Relaxed crystal structures

Ti5C2N (R-3m), relaxed in r2SCAN:
{"group": "R-3m", "cell": {"a": 3.063, "c": 36.212}, "sites": [["Ti", "3b", 0, 0, 0.5], ["Ti", "6c", 0, 0, 0.1013], ["Ti", "6c", 0, 0, 0.3029], ["C", "6c", 0, 0, 0.2024], ["N", "3a", 0, 0, 0]]}

Hf2Ti2C3N (R3m), relaxed in r2SCAN:
{"group": "R3m", "cell": {"a": 3.167, "c": 30.856}, "sites": [["Hf", "3a", 0, 0, 0.125], ["Hf", "3a", 0, 0, 0.6264], ["Ti", "3a", 0, 0, 0.3754], ["Ti", "3a", 0, 0, 0.8772], ["C", "3a", 0, 0, 0.0033], ["C", "3a", 0, 0, 0.2474], ["N", "3a", 0, 0, 0.502], ["C", "3a", 0, 0, 0.7504]]}

TiV11B8C4 (Cmmm), relaxed in r2SCAN:
{"group": "Cmmm", "cell": {"a": 2.962, "b": 12.315, "c": 12.15}, "sites": [["Ti", "2a", 0, 0, 0], ["V", "4k", 0, 0, 0.2535], ["V", "2d", 0, 0, 0.5], ["C", "4l", 0, 0.5, 0.1294], ["C", "4l", 0, 0.5, 0.3763], ["V", "8n", 0, 0.3435, 0.1268], ["V", "8n", 0, 0.3437, 0.3755], ["B", "4i", 0, 0.2079, 0], ["B", "8n", 0, 0.207, 0.2512], ["B", "4j", 0, 0.2075, 0.5]]}

Sc4VMo7B8C4 (Amm2), relaxed in r2SCAN:
{"group": "Amm2", "cell": {"a": 12.865, "b": 3.151, "c": 12.94}, "sites": [["Sc", "4c", 0.1232, 0, -0.0004], ["Sc", "4c", 0.3744, 0, 0], ["C", "2a", 0, 0, 0.4951], ["C", "4c", 0.2492, 0, 0.4996], ["C", "2b", 0.5, 0, 0.4997], ["V", "2a", 0, 0, 0.3447], ["Mo", "4c", 0.2491, 0, 0.3439], ["Mo", "2b", 0.5, 0, 0.3438], ["Mo", "2a", 0, 0, 0.6573], ["Mo", "4c", 0.249, 0, 0.6558], ["Mo", "2b", 0.5, 0, 0.6557], ["B", "4c", 0.1234, 0, 0.21], ["B", "4c", 0.3744, 0, 0.2073], ["B", "4c", 0.1228, 0, 0.7927], ["B", "4c", 0.3746, 0, 0.792]]}

Sc4VCr7B8C4 (Amm2), relaxed in r2SCAN:
{"group": "Amm2", "cell": {"a": 12.52, "b": 3.062, "c": 12.186}, "sites": [["Sc", "4c", 0.1258, 0, 0.0019], ["Sc", "4c", 0.3755, 0, 0], ["C", "2a", 0, 0, 0.502], ["C", "4c", 0.2509, 0, 0.4998], ["C", "2b", 0.5, 0, 0.4999], ["V", "2a", 0, 0, 0.3433], ["Cr", "4c", 0.2512, 0, 0.3421], ["Cr", "2b", 0.5, 0, 0.342], ["Cr", "2a", 0, 0, 0.6605], ["Cr", "4c", 0.2518, 0, 0.6576], ["Cr", "2b", 0.5, 0, 0.6579], ["B", "4c", 0.1278, 0, 0.2096], ["B", "4c", 0.3756, 0, 0.2095], ["B", "4c", 0.128, 0, 0.7905], ["B", "4c", 0.3756, 0, 0.7907]]}

Sc2TiV5Mo4B8C4 (Cmmm), relaxed in r2SCAN:
{"group": "Cmmm", "cell": {"a": 6.145, "b": 6.292, "c": 12.664}, "sites": [["Ti", "2a", 0, 0, 0], ["V", "2b", 0.5, 0, 0], ["C", "4e", 0.25, 0.25, 0], ["V", "8m", 0.25, 0.25, 0.1514], ["B", "4k", 0, 0, 0.1986], ["B", "4l", 0, 0.5, 0.1976], ["B", "8o", 0.2503, 0, 0.2823], ["Mo", "8n", 0, 0.2505, 0.3388], ["C", "4j", 0, 0.25, 0.5], ["Sc", "4h", 0.2498, 0, 0.5]]}

TiNb3V8B8C4 (Cmmm), relaxed in r2SCAN:
{"group": "Cmmm", "cell": {"a": 3.044, "b": 12.373, "c": 12.491}, "sites": [["Ti", "2a", 0, 0, 0], ["Nb", "4k", 0, 0, 0.2482], ["Nb", "2d", 0, 0, 0.5], ["C", "4l", 0, 0.5, 0.1209], ["C", "4l", 0, 0.5, 0.374], ["V", "8n", 0, 0.3412, 0.1237], ["V", "8n", 0, 0.3404, 0.3742], ["B", "4i", 0, 0.2075, 0], ["B", "8n", 0, 0.2069, 0.2488], ["B", "4j", 0, 0.207, 0.5]]}

ZrNb3V8B8C4 (Cmmm), relaxed in r2SCAN:
{"group": "Cmmm", "cell": {"a": 3.073, "b": 12.415, "c": 12.632}, "sites": [["Zr", "2a", 0, 0, 0], ["Nb", "4k", 0, 0, 0.2534], ["Nb", "2d", 0, 0, 0.5], ["C", "4l", 0, 0.5, 0.1302], ["C", "4l", 0, 0.5, 0.3765], ["V", "8n", 0, 0.3399, 0.1276], ["V", "8n", 0, 0.34, 0.3758], ["B", "4i", 0, 0.2093, 0], ["B", "8n", 0, 0.2067, 0.2517], ["B", "4j", 0, 0.2071, 0.5]]}

TiNb2V9B8C4 (Cmmm), relaxed in r2SCAN:
{"group": "Cmmm", "cell": {"a": 3.018, "b": 12.356, "c": 12.366}, "sites": [["Ti", "2a", 0, 0, 0], ["Nb", "4k", 0, 0, 0.2534], ["V", "2d", 0, 0, 0.5], ["C", "4l", 0, 0.5, 0.1231], ["C", "4l", 0, 0.5, 0.3826], ["V", "8n", 0, 0.3418, 0.1251], ["V", "8n", 0, 0.3417, 0.3771], ["B", "4i", 0, 0.2074, 0], ["B", "8n", 0, 0.2071, 0.2512], ["B", "4j", 0, 0.2069, 0.5]]}

Ti4V5Mo3B8C4 (Amm2), relaxed in r2SCAN:
{"group": "Amm2", "cell": {"a": 12.362, "b": 3.036, "c": 12.642}, "sites": [["Ti", "4c", 0.1231, 0, 0], ["Ti", "4c", 0.3743, 0, 0.0022], ["C", "2a", 0, 0, 0.499], ["C", "4c", 0.2493, 0, 0.504], ["C", "2b", 0.5, 0, 0.5039], ["V", "2a", 0, 0, 0.3421], ["Mo", "4c", 0.2489, 0, 0.3429], ["Mo", "2b", 0.5, 0, 0.3431], ["V", "2a", 0, 0, 0.6555], ["V", "4c", 0.2485, 0, 0.656], ["V", "2b", 0.5, 0, 0.6558], ["B", "4c", 0.1228, 0, 0.2055], ["B", "4c", 0.3744, 0, 0.2028], ["B", "4c", 0.1214, 0, 0.7887], ["B", "4c", 0.3744, 0, 0.7861]]}

ScTi3V4Mo4B8C4 (Cmmm), relaxed in r2SCAN:
{"group": "Cmmm", "cell": {"a": 6.129, "b": 6.24, "c": 12.728}, "sites": [["Sc", "2a", 0, 0, 0], ["Ti", "2b", 0.5, 0, 0], ["C", "4e", 0.25, 0.25, 0], ["Mo", "8m", 0.25, 0.25, 0.1607], ["B", "4k", 0, 0, 0.2178], ["B", "4l", 0, 0.5, 0.2171], ["B", "8o", 0.2506, 0, 0.3003], ["V", "8n", 0, 0.2508, 0.3478], ["C", "4j", 0, 0.2499, 0.5], ["Ti", "4h", 0.2499, 0, 0.5]]}

Sc2Ti2V3Mo5B8C4 (Amm2), relaxed in PBEsol:
{"group": "Amm2", "cell": {"a": 12.524, "b": 3.071, "c": 12.773}, "sites": [["Sc", "4c", 0.131, 0, 0], ["Ti", "4c", 0.3799, 0, 0.0016], ["C", "2a", 0, 0, 0.4995], ["C", "4c", 0.2605, 0, 0.5033], ["C", "2b", 0.5, 0, 0.5026], ["Mo", "2a", 0, 0, 0.3438], ["Mo", "4c", 0.2553, 0, 0.3424], ["Mo", "2b", 0.5, 0, 0.3415], ["Mo", "2a", 0, 0, 0.6551], ["V", "4c", 0.2546, 0, 0.655], ["V", "2b", 0.5, 0, 0.6554], ["B", "4c", 0.1295, 0, 0.2068], ["B", "4c", 0.3773, 0, 0.2027], ["B", "4c", 0.1287, 0, 0.789], ["B", "4c", 0.3773, 0, 0.7841]]}

ScTi3V4Mo4B8C4 (Amm2), relaxed in PBEsol:
{"group": "Amm2", "cell": {"a": 12.394, "b": 3.044, "c": 12.699}, "sites": [["Sc", "2a", 0, 0, 0.0007], ["Ti", "4c", 0.2543, 0, 0.0018], ["Ti", "2b", 0.5, 0, 0.0015], ["C", "4c", 0.1326, 0, 0.5034], ["C", "4c", 0.3772, 0, 0.5029], ["Mo", "4c", 0.128, 0, 0.3426], ["Mo", "4c", 0.376, 0, 0.3421], ["V", "4c", 0.1276, 0, 0.655], ["V", "4c", 0.3759, 0, 0.6553], ["B", "2a", 0, 0, 0.2064], ["B", "4c", 0.2519, 0, 0.2025], ["B", "2b", 0.5, 0, 0.2032], ["B", "2a", 0, 0, 0.786], ["B", "4c", 0.2516, 0, 0.7851], ["B", "2b", 0.5, 0, 0.7843]]}

ScTi3V4W4B8C4 (Amm2), relaxed in PBEsol:
{"group": "Amm2", "cell": {"a": 12.412, "b": 3.044, "c": 12.707}, "sites": [["Sc", "2a", 0, 0, 0.0013], ["Ti", "4c", 0.2543, 0, 0.0018], ["Ti", "2b", 0.5, 0, 0.0016], ["C", "4c", 0.1323, 0, 0.5032], ["C", "4c", 0.3771, 0, 0.5028], ["W", "4c", 0.1279, 0, 0.3427], ["W", "4c", 0.376, 0, 0.3422], ["V", "4c", 0.1276, 0, 0.6547], ["V", "4c", 0.3758, 0, 0.655], ["B", "2a", 0, 0, 0.2056], ["B", "4c", 0.2518, 0, 0.2016], ["B", "2b", 0.5, 0, 0.2023], ["B", "2a", 0, 0, 0.7864], ["B", "4c", 0.2516, 0, 0.7851], ["B", "2b", 0.5, 0, 0.7844]]}

Sc2Ti2V3W5B8C4 (Amm2), relaxed in PBEsol:
{"group": "Amm2", "cell": {"a": 12.525, "b": 3.073, "c": 12.796}, "sites": [["Sc", "4c", 0.1311, 0, 0], ["Ti", "4c", 0.38, 0, 0.0011], ["C", "2a", 0, 0, 0.4997], ["C", "4c", 0.2602, 0, 0.5024], ["C", "2b", 0.5, 0, 0.5018], ["W", "2a", 0, 0, 0.344], ["W", "4c", 0.2551, 0, 0.342], ["W", "2b", 0.5, 0, 0.341], ["W", "2a", 0, 0, 0.655], ["V", "4c", 0.2541, 0, 0.6543], ["V", "2b", 0.5, 0, 0.6545], ["B", "4c", 0.1293, 0, 0.2055], ["B", "4c", 0.3772, 0, 0.2013], ["B", "4c", 0.1286, 0, 0.7899], ["B", "4c", 0.3772, 0, 0.7835]]}

TiTa3V8B8C4 (Cmmm), relaxed in PBEsol:
{"group": "Cmmm", "cell": {"a": 3.026, "b": 12.324, "c": 12.379}, "sites": [["Ti", "2a", 0, 0, 0], ["Ta", "4k", 0, 0, 0.2481], ["Ta", "2d", 0, 0, 0.5], ["C", "4l", 0, 0.5, 0.1215], ["C", "4l", 0, 0.5, 0.3741], ["V", "8n", 0, 0.3413, 0.1238], ["V", "8n", 0, 0.3403, 0.3743], ["B", "4i", 0, 0.2079, 0], ["B", "8n", 0, 0.2069, 0.2488], ["B", "4j", 0, 0.2069, 0.5]]}

ScTi3V4W4B8C4 (Amm2), relaxed in r2SCAN:
{"group": "Amm2", "cell": {"a": 12.493, "b": 3.064, "c": 12.727}, "sites": [["Sc", "2a", 0, 0, 0.0008], ["Ti", "4c", 0.2539, 0, 0.001], ["Ti", "2b", 0.5, 0, 0.0009], ["C", "4c", 0.1322, 0, 0.5032], ["C", "4c", 0.377, 0, 0.5029], ["W", "4c", 0.1278, 0, 0.3424], ["W", "4c", 0.376, 0, 0.342], ["V", "4c", 0.1279, 0, 0.6548], ["V", "4c", 0.3758, 0, 0.6551], ["B", "2a", 0, 0, 0.2053], ["B", "4c", 0.2518, 0, 0.2015], ["B", "2b", 0.5, 0, 0.2022], ["B", "2a", 0, 0, 0.787], ["B", "4c", 0.2515, 0, 0.7863], ["B", "2b", 0.5, 0, 0.7854]]}

ScTi3V4W4B8C4 (Pmm2), relaxed in r2SCAN:
{"group": "Pmm2", "cell": {"a": 6.219, "b": 3.041, "c": 12.789}, "sites": [["W", "1a", 0, 0, 0], ["W", "1c", 0.5, 0, -0.0024], ["B", "2f", 0.2503, 0.5, 0.0564], ["B", "2e", 0.2503, 0, 0.1367], ["V", "1b", 0, 0.5, 0.188], ["V", "1d", 0.5, 0.5, 0.187], ["V", "2e", 0.2506, 0, 0.3175], ["B", "1b", 0, 0.5, 0.3694], ["B", "1d", 0.5, 0.5, 0.3672], ["B", "1a", 0, 0, 0.4506], ["B", "1c", 0.5, 0, 0.4474], ["W", "2f", 0.2532, 0.5, 0.5066], ["Sc", "1a", 0, 0, 0.6672], ["Ti", "1c", 0.5, 0, 0.6735], ["C", "2f", 0.2624, 0.5, 0.6676], ["C", "1a", 0, 0, 0.8407], ["C", "1c", 0.5, 0, 0.8373], ["Ti", "2f", 0.2486, 0.5, 0.8336]]}

ScTi3V4W4B8C4 (Pmm2), relaxed in r2SCAN:
{"group": "Pmm2", "cell": {"a": 3.116, "b": 3.05, "c": 25.368}, "sites": [["V", "1a", 0, 0, 0], ["B", "1d", 0.5, 0.5, 0.0225], ["B", "1c", 0.5, 0, 0.0648], ["W", "1b", 0, 0.5, 0.094], ["V", "1c", 0.5, 0, 0.1608], ["B", "1b", 0, 0.5, 0.1863], ["B", "1a", 0, 0, 0.2262], ["W", "1d", 0.5, 0.5, 0.2554], ["V", "1a", 0, 0, 0.3221], ["B", "1d", 0.5, 0.5, 0.3483], ["B", "1c", 0.5, 0, 0.3879], ["W", "1b", 0, 0.5, 0.4167], ["V", "1c", 0.5, 0, 0.4836], ["B", "1b", 0, 0.5, 0.5097], ["B", "1a", 0, 0, 0.5512], ["W", "1d", 0.5, 0.5, 0.5796], ["Sc", "1a", 0, 0, 0.6656], ["C", "1d", 0.5, 0.5, 0.6578], ["Ti", "1d", 0.5, 0.5, 0.7546], ["C", "1a", 0, 0, 0.7531], ["Ti", "1a", 0, 0, 0.8377], ["C", "1d", 0.5, 0.5, 0.838], ["Ti", "1d", 0.5, 0.5, 0.9205], ["C", "1a", 0, 0, 0.9232]]}
